Relaxed structures: P63/mmc Ti(10-10) on Pm-3m Ca3PN(110)

7 cells of Ti(10-10) on 3 of Ca3PN(110), with [0001] along [001]; the film is strained by +1.3% and −2.8% in the plane and +1.3% along its normal. The learned potential PET-MAD placed the film on the substrate, for up to three pairs of terminations. DFT then relaxed up to 6 Å on each side of the interface, with the rest of the substrate held and the rest of the film rigid, and the same atoms of each slab alone.

The interface (Ca63N21P21Ti70), relaxed in r2SCAN+rVV10:
175
Lattice="4.6974 0 0 0 19.9295 0 0 0 48" pbc="T T F"
Ca 2.343 5.434 6.521
Ca 2.343 12.078 6.521
Ca 2.343 18.721 6.521
Ca 4.695 3.083 7.556
N 2.345 3.471 7.581
Ca 4.695 9.726 7.556
N 2.345 10.114 7.581
Ca 4.695 16.369 7.556
N 2.345 16.757 7.581
P 4.69 6.525 7.867
P 4.69 13.168 7.867
P 4.69 19.811 7.867
Ca 2.348 1.42 9.044
Ca 2.348 8.063 9.044
Ca 2.348 14.707 9.044
Ca 2.348 4.696 9.548
Ca 2.348 11.339 9.548
Ca 2.348 17.982 9.548
Ca 0 0.044 10.948
N 2.346 6.624 10.937
Ca 0 6.687 10.948
Ca 0 13.33 10.948
N 2.346 13.267 10.937
N 2.346 19.91 10.937
P 4.691 3.273 11.01
P 4.691 9.916 11.01
P 4.691 16.559 11.01
Ca 2.349 1.661 12.591
Ca 2.349 4.982 12.591
Ca 2.349 8.304 12.591
Ca 2.349 11.626 12.591
Ca 2.349 14.947 12.591
Ca 2.349 18.269 12.591
P 0 0 14.252
Ca 0 3.322 14.252
N 2.349 3.322 14.252
P 0 6.643 14.252
Ca 0 9.965 14.252
N 2.349 9.965 14.252
P 0 13.286 14.252
Ca 0 16.608 14.252
N 2.349 16.608 14.252
Ca 2.349 1.661 15.913
Ca 2.349 4.982 15.913
Ca 2.349 8.304 15.913
Ca 2.349 11.626 15.913
Ca 2.349 14.947 15.913
Ca 2.349 18.269 15.913
Ca 0 0 17.574
N 2.349 0 17.574
P 0 3.322 17.574
Ca 0 6.643 17.574
N 2.349 6.643 17.574
P 0 9.965 17.574
Ca 0 13.286 17.574
N 2.349 13.286 17.574
P 0 16.608 17.574
Ca 2.349 1.661 19.234
Ca 2.349 4.982 19.234
Ca 2.349 8.304 19.234
Ca 2.349 11.626 19.234
Ca 2.349 14.947 19.234
Ca 2.349 18.269 19.234
P 0 0 20.895
Ca 0 3.322 20.895
N 2.349 3.322 20.895
P 0 6.643 20.895
Ca 0 9.965 20.895
N 2.349 9.965 20.895
P 0 13.286 20.895
Ca 0 16.608 20.895
N 2.349 16.608 20.895
Ca 2.349 1.661 22.556
Ca 2.349 4.982 22.556
Ca 2.349 8.304 22.556
Ca 2.349 11.626 22.556
Ca 2.349 14.947 22.556
Ca 2.349 18.269 22.556
Ca 0 6.575 24.134
Ca 0.001 13.311 24.146
P 0 16.621 24.091
Ca 0.001 19.877 24.107
N 2.349 0.002 24.178
N 2.349 13.305 24.203
P 0 3.414 24.293
N 2.349 6.632 24.327
P 0 9.894 24.305
Ca 2.35 15.045 25.724
Ca 2.349 8.417 25.783
Ca 2.35 18.241 25.785
Ca 2.35 1.592 25.875
Ca 2.35 4.897 26.018
Ca 2.35 11.851 26.038
P 0.001 19.671 26.948
P 0.001 13.633 26.999
Ca 0.001 16.654 28.016
N 2.35 2.819 28.107
P 2.353 7.013 28.126
Ca 0.002 2.277 28.173
Ca 0.002 10.708 28.322
N 2.35 16.872 28.299
N 2.35 11.141 28.497
Ca 0.004 5.777 28.604
Ca 2.35 19.503 28.715
Ca 2.35 13.777 28.755
Ti 2.351 2.953 30.023
Ti 2.35 16.813 30.197
Ti 2.353 8.375 30.272
Ti 2.351 11.167 30.366
Ti 2.353 5.729 30.577
Ti 0.002 1.507 31.421
Ti 0.002 18.337 31.441
Ti 0.003 4.214 31.457
Ti 0.002 7.084 31.549
Ti 0.002 12.581 31.498
Ti 0.002 15.67 31.492
Ti 2.351 0.048 31.596
Ti 0.002 9.832 31.562
Ti 2.351 14.138 31.691
Ti 2.35 9.758 32.921
Ti 2.351 1.701 33.019
Ti 2.351 4.29 33.027
Ti 2.35 7.094 33.025
Ti 2.351 12.413 33.108
Ti 2.351 15.794 33.129
Ti 2.351 18.262 33.09
Ti 0.002 19.917 33.741
Ti 0.002 14.116 33.775
Ti 0.003 2.867 34.006
Ti 0.002 5.662 33.983
Ti 0.002 11.224 34.038
Ti 0.002 8.449 34.057
Ti 0.002 17.045 34.051
Ti 2.351 2.781 35.616
Ti 2.351 5.628 35.616
Ti 2.351 8.475 35.616
Ti 2.351 11.322 35.616
Ti 2.351 14.169 35.616
Ti 2.351 17.017 35.616
Ti 2.351 19.864 35.616
Ti 0.004 1.365 36.55
Ti 0.004 4.212 36.55
Ti 0.004 7.059 36.55
Ti 0.004 9.906 36.55
Ti 0.004 12.753 36.55
Ti 0.004 15.6 36.55
Ti 0.004 18.447 36.55
Ti 2.344 1.355 38.171
Ti 2.344 4.202 38.171
Ti 2.344 7.049 38.171
Ti 2.344 9.896 38.171
Ti 2.344 12.743 38.171
Ti 2.344 15.59 38.171
Ti 2.344 18.437 38.171
Ti 4.696 2.784 39.104
Ti 4.696 5.631 39.104
Ti 4.696 8.478 39.104
Ti 4.696 11.325 39.104
Ti 4.696 14.172 39.104
Ti 4.696 17.019 39.104
Ti 4.696 19.866 39.104
Ti 2.347 2.767 40.627
Ti 2.347 5.614 40.627
Ti 2.347 8.461 40.627
Ti 2.347 11.308 40.627
Ti 2.347 14.155 40.627
Ti 2.347 17.003 40.627
Ti 2.347 19.849 40.627
Ti 4.694 1.354 41.519
Ti 4.694 4.201 41.519
Ti 4.694 7.048 41.519
Ti 4.694 9.895 41.519
Ti 4.694 12.742 41.519
Ti 4.694 15.589 41.519
Ti 4.694 18.436 41.519

The strained slab of P63/mmc Ti(10-10) alone (Ti70), relaxed in r2SCAN+rVV10:
70
Lattice="4.6974 0 0 0 19.9295 0 0 0 24" pbc="T T F"
Ti 2.349 2.718 6.52
Ti 2.35 5.566 6.522
Ti 2.348 8.411 6.523
Ti 2.352 11.262 6.522
Ti 2.35 14.106 6.522
Ti 2.351 16.956 6.52
Ti 2.351 19.801 6.52
Ti 0.01 1.296 7.423
Ti 0.008 4.144 7.423
Ti 0.01 6.99 7.423
Ti 0.009 9.838 7.423
Ti 0.009 12.684 7.423
Ti 0.01 15.532 7.423
Ti 0.009 18.379 7.423
Ti 2.358 1.295 8.94
Ti 2.359 4.142 8.94
Ti 2.358 6.989 8.942
Ti 2.359 9.836 8.94
Ti 2.359 12.683 8.942
Ti 2.359 15.53 8.94
Ti 2.358 18.378 8.941
Ti 0.011 2.72 9.917
Ti 0.011 5.567 9.917
Ti 0.011 8.415 9.918
Ti 0.011 11.262 9.918
Ti 0.011 14.11 9.918
Ti 0.011 16.956 9.918
Ti 0.011 19.802 9.917
Ti 2.36 2.716 11.536
Ti 2.36 5.563 11.536
Ti 2.36 8.41 11.536
Ti 2.36 11.257 11.536
Ti 2.36 14.104 11.536
Ti 2.36 16.951 11.536
Ti 2.36 19.798 11.536
Ti 0.014 1.3 12.47
Ti 0.014 4.147 12.47
Ti 0.014 6.994 12.47
Ti 0.014 9.841 12.47
Ti 0.014 12.688 12.47
Ti 0.014 15.535 12.47
Ti 0.014 18.382 12.47
Ti 2.353 1.29 14.091
Ti 2.353 4.137 14.091
Ti 2.353 6.984 14.091
Ti 2.353 9.831 14.091
Ti 2.353 12.678 14.091
Ti 2.353 15.525 14.091
Ti 2.353 18.372 14.091
Ti 0.008 2.718 15.024
Ti 0.008 5.565 15.024
Ti 0.008 8.412 15.024
Ti 0.008 11.259 15.024
Ti 0.008 14.106 15.024
Ti 0.008 16.953 15.024
Ti 0.008 19.8 15.024
Ti 2.357 2.702 16.547
Ti 2.357 5.549 16.547
Ti 2.357 8.396 16.547
Ti 2.357 11.243 16.547
Ti 2.357 14.09 16.547
Ti 2.357 16.937 16.547
Ti 2.357 19.784 16.547
Ti 0.006 1.288 17.439
Ti 0.006 4.135 17.439
Ti 0.006 6.982 17.439
Ti 0.006 9.829 17.439
Ti 0.006 12.677 17.439
Ti 0.006 15.524 17.439
Ti 0.006 18.371 17.439
